Relaxed surfaces of Ti2Cu3Ni3 (Pmm2)

Miller indices refer to the conventional cell with roughly a = 5.1 Å, b = 4.2 Å, c = 4.5 Å. A slab's termination, or an adsorbate's site, needn't be the most stable one. Unless it was free, the lattice is the bulk crystal's, which may come from another functional.

A (001) slab (6 Cu, 6 Ni and 4 Ti atoms), relaxed in RPBE with the first 8 atoms held:
16
Lattice="4.3315 0 0 0 5.1522 0 0 0 22.3978" pbc="T T F"
Ni 0 1.277 6.211
Ni 0 3.875 6.211
Ni 2.166 0 6.849
Ti 2.166 2.576 6.866
Ti 0 0 8.238
Cu 0 2.576 8.466
Cu 2.166 1.261 9.221
Cu 2.166 3.891 9.221
Ni 0 1.292 10.686
Ni 0 3.86 10.686
Ni 2.166 0 11.406
Ti 2.166 2.576 11.568
Ti 0 0 12.746
Cu 0 2.576 13.169
Cu 2.166 1.306 13.791
Cu 2.166 3.846 13.791

A (001) slab (6 Cu, 6 Ni and 4 Ti atoms), relaxed in RPBE with the first 8 atoms held:
16
Lattice="4.3315 0 0 0 5.1522 0 0 0 22.3978" pbc="T T F"
Cu 2.166 1.32 6.151
Cu 2.166 3.833 6.151
Cu 0 2.576 6.784
Ti 0 0 7.147
Ni 2.166 0 8.434
Ti 2.166 2.576 8.418
Ni 0 1.29 9.221
Ni 0 3.863 9.221
Cu 2.166 1.275 10.697
Cu 2.166 3.877 10.697
Cu 0 2.576 11.429
Ti 0 0 11.663
Ti 2.166 2.576 13.048
Ni 2.166 0 13.057
Ni 0 1.273 13.691
Ni 0 3.879 13.691

A (001) slab with Cl added as an adsorbate (1 Cl, 12 Cu, 12 Ni and 8 Ti atoms), relaxed in RPBE with the first 16 atoms held:
33
Lattice="4.3315 5.1522 0 -4.3315 5.1522 0 0 0 22.3978" pbc="T T F"
Cu -2.166 3.833 6.151
Cu 2.166 3.833 6.151
Cu -2.166 6.472 6.151
Cu 2.166 6.472 6.151
Cu 0 2.576 6.784
Cu 0 7.728 6.784
Ti 0 0 7.147
Ti 0 5.152 7.147
Ti -2.166 2.576 8.418
Ti 2.166 2.576 8.418
Ni -2.166 5.152 8.434
Ni 2.166 5.152 8.434
Ni 0 1.29 9.221
Ni 0 3.863 9.221
Ni 0 6.442 9.221
Ni 0 9.015 9.221
Cu -2.16 3.867 10.707
Cu 2.166 3.874 10.68
Cu -2.165 6.431 10.68
Cu 2.172 6.438 10.707
Cu 0.026 7.728 11.425
Cu -0.012 2.576 11.472
Ti -0.002 0.003 11.636
Ti -0.002 5.149 11.636
Ni 2.131 5.149 12.996
Ni -2.201 5.155 12.996
Ti -2.14 7.728 13.017
Ti -2.157 2.576 13.187
Ni 0.007 6.433 13.664
Ni 0.007 9.023 13.664
Ni 0.105 1.265 13.755
Ni 0.105 3.887 13.755
Cl -1.089 2.576 15.356

A (001) slab with Cl added as an adsorbate (1 Cl, 12 Cu, 12 Ni and 8 Ti atoms), relaxed in RPBE with the first 16 atoms held:
33
Lattice="4.3315 5.1522 0 -4.3315 5.1522 0 0 0 22.3978" pbc="T T F"
Ni 0 1.277 6.211
Ni 0 3.875 6.211
Ni 0 6.429 6.211
Ni 0 9.027 6.211
Ni -2.166 5.152 6.849
Ni 2.166 5.152 6.849
Ti -2.166 2.576 6.866
Ti 2.166 2.576 6.866
Ti 0 0 8.238
Ti 0 5.152 8.238
Cu 0 2.576 8.466
Cu 0 7.728 8.466
Cu -2.166 3.891 9.221
Cu 2.166 3.891 9.221
Cu -2.166 6.413 9.221
Cu 2.166 6.413 9.221
Ni 0.005 1.282 10.699
Ni -0.004 3.868 10.655
Ni -0.004 6.436 10.655
Ni 0.005 9.022 10.7
Ni -2.194 5.152 11.417
Ni 2.189 5.152 11.45
Ti 2.171 2.584 11.538
Ti 2.171 7.72 11.539
Ti -0.003 5.152 12.705
Ti 4.305 5.153 12.867
Cu 0.029 2.603 13.081
Cu 0.029 7.702 13.082
Cu 2.146 3.805 13.817
Cu -2.129 3.855 13.754
Cu -2.129 6.45 13.754
Cu 2.146 6.5 13.817
Cl 3.491 5.153 15.339

A (001) slab with Cl added as an adsorbate (1 Cl, 12 Cu, 12 Ni and 8 Ti atoms), relaxed in RPBE with the first 16 atoms held:
33
Lattice="4.3315 5.1522 0 -4.3315 5.1522 0 0 0 22.3978" pbc="T T F"
Cu -2.166 3.833 6.151
Cu 2.166 3.833 6.151
Cu -2.166 6.472 6.151
Cu 2.166 6.472 6.151
Cu 0 2.576 6.784
Cu 0 7.728 6.784
Ti 0 0 7.147
Ti 0 5.152 7.147
Ti -2.166 2.576 8.418
Ti 2.166 2.576 8.418
Ni -2.166 5.152 8.434
Ni 2.166 5.152 8.434
Ni 0 1.29 9.221
Ni 0 3.863 9.221
Ni 0 6.442 9.221
Ni 0 9.015 9.221
Cu -2.166 3.87 10.715
Cu 2.166 3.866 10.676
Cu -2.166 6.42 10.712
Cu 2.166 6.418 10.683
Cu -0.015 2.588 11.431
Cu 0.015 7.74 11.431
Ti 0.019 5.156 11.623
Ti 4.313 5.156 11.623
Ti 2.166 2.633 13.01
Ni -2.166 5.206 13.023
Ni 2.166 5.131 13.064
Ti 2.166 7.59 13.074
Ni -0.034 1.27 13.645
Ni 0.034 6.423 13.645
Ni 0.038 3.861 13.695
Ni -0.038 9.013 13.695
Cl -2.166 3.915 15.015

A (001) slab with Cl added as an adsorbate (1 Cl, 12 Cu, 12 Ni and 8 Ti atoms), relaxed in RPBE with the first 16 atoms held:
33
Lattice="4.3315 5.1522 0 -4.3315 5.1522 0 0 0 22.3978" pbc="T T F"
Cu -2.166 3.833 6.151
Cu 2.166 3.833 6.151
Cu -2.166 6.472 6.151
Cu 2.166 6.472 6.151
Cu 0 2.576 6.784
Cu 0 7.728 6.784
Ti 0 0 7.147
Ti 0 5.152 7.147
Ti -2.166 2.576 8.418
Ti 2.166 2.576 8.418
Ni -2.166 5.152 8.434
Ni 2.166 5.152 8.434
Ni 0 1.29 9.221
Ni 0 3.863 9.221
Ni 0 6.442 9.221
Ni 0 9.015 9.221
Cu -2.166 3.868 10.684
Cu 2.166 3.862 10.711
Cu -2.166 6.442 10.711
Cu 2.166 6.436 10.684
Cu 0.044 2.576 11.451
Cu -0.044 7.728 11.451
Ti 0 0 11.594
Ti 0 5.152 11.594
Ti -2.166 2.576 13.027
Ni -2.166 5.151 12.998
Ni 2.166 5.154 12.998
Ti 2.166 2.576 13.444
Ni -0.025 1.256 13.632
Ni -0.025 3.897 13.632
Ni 0.025 6.408 13.632
Ni 0.025 9.049 13.632
Cl 2.166 2.576 15.708

A (001) slab with OH added as an adsorbate (12 Cu, 1 H, 12 Ni, 1 O and 8 Ti atoms), relaxed in RPBE with the first 16 atoms held:
34
Lattice="4.3315 5.1522 0 -4.3315 5.1522 0 0 0 22.3978" pbc="T T F"
Cu -2.166 3.833 6.151
Cu 2.166 3.833 6.151
Cu -2.166 6.472 6.151
Cu 2.166 6.472 6.151
Cu 0 2.576 6.784
Cu 0 7.728 6.784
Ti 0 0 7.147
Ti 0 5.152 7.147
Ti -2.166 2.576 8.418
Ti 2.166 2.576 8.418
Ni -2.166 5.152 8.434
Ni 2.166 5.152 8.434
Ni 0 1.29 9.221
Ni 0 3.863 9.221
Ni 0 6.442 9.221
Ni 0 9.015 9.221
Cu -2.16 3.871 10.709
Cu 2.164 3.875 10.681
Cu -2.168 6.429 10.681
Cu 2.172 6.433 10.709
Cu 0.023 7.728 11.411
Cu -0.011 2.576 11.463
Ti -0.006 5.147 11.646
Ti 4.326 5.157 11.646
Ni 2.116 5.138 13.005
Ni -2.215 5.166 13.005
Ti -2.112 7.728 13.008
Ti 2.16 7.728 13.18
Ni 0.016 6.439 13.68
Ni 0.016 9.017 13.68
Ni 0.125 1.263 13.774
Ni 0.125 3.89 13.774
O -1.075 2.576 14.832
H -1.321 2.576 15.771

A (001) slab with OH added as an adsorbate (12 Cu, 1 H, 12 Ni, 1 O and 8 Ti atoms), relaxed in RPBE with the first 16 atoms held:
34
Lattice="4.3315 5.1522 0 -4.3315 5.1522 0 0 0 22.3978" pbc="T T F"
Cu -2.166 3.833 6.151
Cu 2.166 3.833 6.151
Cu -2.166 6.472 6.151
Cu 2.166 6.472 6.151
Cu 0 2.576 6.784
Cu 0 7.728 6.784
Ti 0 0 7.147
Ti 0 5.152 7.147
Ti -2.166 2.576 8.418
Ti 2.166 2.576 8.418
Ni -2.166 5.152 8.434
Ni 2.166 5.152 8.434
Ni 0 1.29 9.221
Ni 0 3.863 9.221
Ni 0 6.442 9.221
Ni 0 9.015 9.221
Cu -2.159 3.872 10.684
Cu 2.157 3.861 10.714
Cu -2.163 6.436 10.711
Cu 2.16 6.438 10.677
Cu -0.026 7.724 11.427
Cu 0.037 2.59 11.467
Ti 0.003 0.004 11.583
Ti -0.005 5.149 11.643
Ti -2.176 2.6 13.021
Ni 2.19 5.188 12.957
Ni -2.12 5.148 13.052
Ti -2.16 7.721 13.284
Ni -0.035 1.209 13.61
Ni 0.032 9.031 13.629
Ni -0.008 6.442 13.672
Ni -0.084 3.876 13.77
O 1.367 3.138 14.978
H 1.809 3.831 15.5
